Relaxed surfaces of Na2Mo3F20 (P-3)

Miller indices refer to the conventional cell with roughly a = 5.5 Å, c = 13.4 Å. A slab's termination, or an adsorbate's site, needn't be the most stable one. Unless it was free, the lattice is the bulk crystal's, which may come from another functional.

A (0001) slab (20 F, 3 Mo and 2 Na atoms), relaxed in r2SCAN+rVV10+U:
25
Lattice="5.5576 0 0 -2.7788 4.813 0 0 0 27.3545" pbc="T T F"
F 2.779 1.604 7.412
F -0.971 1.847 8.853
F 1.664 3.049 8.853
F -0.694 4.73 8.853
Mo 2.779 1.604 9.244
F 3.633 0.478 10.549
F 1.376 1.428 10.549
F 3.327 2.908 10.549
Na 0 3.209 10.568
F -0.355 1.466 12.638
F 1.687 3.773 12.638
F -1.332 4.387 12.638
Mo 0 0 13.677
F 4.111 0.426 14.716
F 1.092 1.04 14.716
F 3.134 3.347 14.716
Na 2.779 1.604 16.786
F -0.549 1.905 16.805
F 1.403 3.385 16.805
F -0.855 4.335 16.805
Mo 0 3.209 18.11
F 3.472 0.083 18.502
F 1.114 1.764 18.502
F 3.75 2.966 18.502
F 0 3.209 19.942

A (01-12) slab (60 F, 9 Mo and 6 Na atoms), relaxed in r2SCAN+rVV10+U with the first 32 atoms held:
75
Lattice="5.5576 0 0 0 16.5209 0 0 0 28.7957" pbc="T T F"
Mo 0 0 12.112
F 1.675 10.82 12.439
F 0.355 1.698 12.699
F 2.224 4.233 12.651
F 1.376 13.144 12.768
Na 0 4.405 12.902
F 1.448 15.926 13.062
F 0.705 6.68 13.15
F 4.587 11.531 13.432
Mo 2.779 11.985 13.39
F 3.628 13.704 13.548
F 4.465 16.284 13.562
F 0 8.833 13.676
F 2.779 10.493 14.46
F 3.871 3.041 14.573
F 4.709 5.622 14.587
Mo 0 7.34 14.745
F 3.749 7.794 14.704
F 2.074 12.645 14.985
F 1.331 3.4 15.073
Na 2.779 14.921 15.233
F 2.423 1.107 15.436
F 1.403 6.181 15.367
F 0.554 15.092 15.485
F 1.104 8.505 15.696
Mo 2.779 2.804 16.023
F 4.454 13.625 16.351
F 3.134 4.502 16.611
F 5.003 7.038 16.562
F 4.154 15.948 16.68
Na 2.779 7.209 16.814
F 4.227 2.209 16.974
F 3.277 8.257 8.318
F 5.544 9.009 8.374
F 2.785 10.499 9.068
F 3.565 3.413 9.404
F 2.931 5.614 9.405
Na 1.39 7.295 9.407
F 5.049 11.031 9.37
Mo 4.149 9.37 9.581
F 4.893 7.735 10.219
F 2.686 8.675 10.606
F 1.06 0.268 10.656
F 1.588 2.96 10.671
Mo 2.806 4.345 10.802
F 1.162 5.336 10.842
F 4.111 0.578 11.165
F 4.617 9.851 11.316
Na 0.004 12.081 11.361
F 5.231 14.809 11.536
F 4.106 3.248 11.642
F 3.878 5.642 11.602
F 3.326 12.289 11.567
F 3.442 9.517 16.986
F 1.797 14.249 17.307
Mo 5.555 14.8 17.322
F 1.722 2.583 17.495
F 0.881 16.438 17.528
F 3.297 11.687 17.846
F 1.064 5.615 18.325
F 0.006 13.276 18.388
F 1.88 8.539 18.499
Mo 3.058 10.1 18.696
F 1.352 10.819 18.787
F 4.785 15.396 18.895
F 4.099 5.831 18.997
F 4.239 8.612 19.028
F 5.228 3.528 19.152
F 4.425 10.868 19.709
Mo 0.057 5.174 19.787
Na 0.413 9.196 20.212
F 0.403 6.871 20.48
F 2.547 9.708 20.522
F 1.579 4.556 20.587
F 4.687 4.841 21.323

A (10-12) slab (60 F, 9 Mo and 6 Na atoms), relaxed in r2SCAN+rVV10+U with the first 25 atoms held:
75
Lattice="5.5576 0 0 0 16.5209 0 0 0 26.236" pbc="T T F"
F 5.202 5.315 11.322
F 4.709 10.373 11.413
F 4.454 0.359 11.736
F 0.705 12.073 11.955
F 0 14.861 12.074
F 1.403 9.813 12.194
Na 2.779 1.833 12.604
F 1.808 16.168 12.728
F 0.554 1.65 12.847
F 1.448 4.212 12.859
F 1.092 6.753 12.877
Mo 0 5.303 13.118
Mo 0 10.774 13.092
Mo 0 16.353 13.144
F 4.465 3.854 13.36
F 4.11 6.395 13.377
F 5.003 8.956 13.389
F 3.749 10.959 13.508
Na 2.779 8.773 13.632
F 4.154 0.794 14.042
F 0 12.266 14.162
F 4.853 15.055 14.281
F 1.104 10.248 14.5
F 0.849 0.234 14.823
F 0.355 5.292 14.914
F 1.735 13.183 7.318
F 3.646 14.568 7.531
F 2.361 7.715 7.582
F 0.969 3.009 7.934
F 2.076 0.983 8.064
F 4.164 12.364 8.118
F 4.038 2.201 8.468
F 2.83 4.248 8.631
Mo 2.799 13.518 8.792
F 3.887 9.292 9
Mo 2.316 2.451 9.116
Na 4.994 4.361 9.127
F 4.122 6.716 9.127
F 2.145 11.695 9.185
Mo 2.733 7.941 9.349
F 1.335 9.074 9.54
F 1.095 13.783 9.571
F 2.948 15.166 9.633
F 1.6 6.533 9.728
Na 5.555 11.796 9.775
F 1.08 3.381 10.25
F 1.976 1.173 10.401
F 3.731 13.069 10.376
F 3.457 3.016 10.617
F 3.154 7.971 11.137
F 2.403 2.636 15.1
F 2.101 7.591 15.619
F 3.581 9.434 15.835
F 1.827 14.059 15.86
F 4.478 7.226 15.986
F 3.958 4.074 16.508
Na 0.002 15.331 16.461
F 2.609 11.962 16.603
F 4.223 1.532 16.696
F 4.463 13.345 16.665
Mo 2.824 2.665 16.887
F 1.436 3.891 17.109
Na 0.564 6.246 17.109
Mo 3.242 8.156 17.12
F 3.413 15.433 17.052
F 1.671 1.314 17.237
Mo 2.759 13.61 17.444
F 2.728 6.359 17.605
F 1.52 8.406 17.768
F 1.393 14.763 18.118
F 3.482 9.624 18.172
F 4.588 7.598 18.302
F 3.197 2.891 18.654
F 1.911 12.56 18.705
F 3.822 13.945 18.918

A (01-11) slab (60 F, 9 Mo and 6 Na atoms), relaxed in r2SCAN+rVV10+U with the first 25 atoms held:
75
Lattice="5.5576 0 0 -2.7788 14.2634 0 0 0 27.8173" pbc="T T F"
Na 0 11.868 11.941
F 0.705 6.139 12.208
F -2.224 11.964 12.229
F 3.871 2.25 12.579
F 1.675 10.316 12.66
F 2.423 0.153 12.878
F 1.331 2.457 13.158
F -0.849 4.727 13.3
F 0 8.065 13.304
F 1.376 12.46 13.614
F -0.97 10.727 13.809
Mo 2.779 1.624 13.909
Mo 0 6.337 13.924
Mo 2.779 11.175 13.894
F 3.749 6.784 14.008
F 1.403 5.051 14.204
F 2.779 9.446 14.513
F -1.93 12.784 14.517
F 4.227 0.791 14.659
F 3.134 3.096 14.939
F 1.686 0.999 15.239
F 1.104 7.196 15.157
F -0.554 5.548 15.588
F 2.074 11.372 15.609
Na 2.779 5.643 15.877
F 3.463 4.287 7.584
F 0.056 10.008 7.774
F 0.545 0.733 7.991
Na 2.182 10.459 8.138
F 3.723 8.75 8.365
F 2.179 12.762 8.387
F 1.617 3.095 8.451
F 2.668 6.218 8.541
F 3.686 0.718 8.839
Mo 2.589 4.491 9.203
F 1.211 8.592 9.31
Mo 5.259 0.02 9.423
F -1.645 10.852 9.416
F 0.838 5.155 9.469
Mo -0.477 9.334 9.507
F 4.009 3.272 9.613
F 0.725 10.812 9.959
F -1.516 13.513 10.002
F -0.771 7.637 10.104
F 0.057 1.417 10.523
F 3.484 5.38 10.6
F 1.952 3.549 10.793
F 1.52 13.45 10.761
Na -0.186 4.086 11.244
F -0.844 9.643 11.292
F 3.623 7.868 16.525
Na -2.593 13.426 16.573
F 0.826 13.963 17.024
F 1.259 4.061 17.056
F -0.705 12.131 17.217
F -0.057 1.831 17.294
F 3.55 9.875 17.713
F 4.295 3.999 17.816
F 2.054 6.7 17.859
F -1.23 14.24 18.204
Mo 3.256 8.177 18.31
F 1.941 12.357 18.348
Mo 0.299 3.229 18.395
F -1.134 6.659 18.401
F 1.568 8.92 18.507
Mo 0.19 13.021 18.615
F 1.871 2.53 18.978
F 0.111 11.294 19.276
F 3.941 0.153 19.366
F 0.6 4.75 19.431
F -0.944 8.762 19.452
Na 0.597 7.053 19.679
F 5.012 2.516 19.826
F 2.723 7.504 20.043
F -0.684 13.224 20.233

A (0001) slab (40 F, 6 Mo and 4 Na atoms), relaxed in r2SCAN+rVV10+U with the first 26 atoms held:
50
Lattice="5.5576 0 0 -2.7788 4.813 0 0 0 40.7813" pbc="T T F"
Mo 0 0 13.677
F 4.11 0.426 14.715
F 1.092 1.041 14.715
F 3.134 3.347 14.715
Na 2.779 1.604 16.797
F -0.554 1.908 16.804
F 1.403 3.379 16.804
F -0.849 4.339 16.804
Mo 0 3.209 18.108
F 3.484 0.077 18.501
F 1.104 1.758 18.501
F 3.749 2.978 18.501
F 0 3.209 19.945
F 2.779 1.604 20.837
F -0.97 1.835 22.28
F 1.675 3.055 22.28
F -0.705 4.736 22.28
Mo 2.779 1.604 22.673
F 3.628 0.474 23.977
F 1.376 1.434 23.977
F 3.333 2.905 23.977
Na 0 3.209 23.985
F -0.355 1.467 26.067
F 1.686 3.772 26.067
F -1.331 4.387 26.067
Mo 0 0 27.104
F 2.779 1.604 7.412
F -0.971 1.847 8.853
F 1.664 3.049 8.853
F -0.694 4.73 8.853
Mo 2.779 1.604 9.244
F 3.633 0.478 10.549
F 1.376 1.428 10.549
F 3.327 2.908 10.549
Na 0 3.209 10.568
F -0.355 1.466 12.638
F 1.687 3.773 12.638
F -1.332 4.387 12.638
F 4.111 0.426 28.143
F 1.092 1.04 28.143
F 3.134 3.347 28.143
Na 2.779 1.604 30.213
F -0.549 1.905 30.232
F 1.403 3.385 30.232
F -0.855 4.335 30.232
Mo 0 3.209 31.537
F 3.472 0.083 31.929
F 1.114 1.764 31.929
F 3.75 2.966 31.929
F 0 3.209 33.369
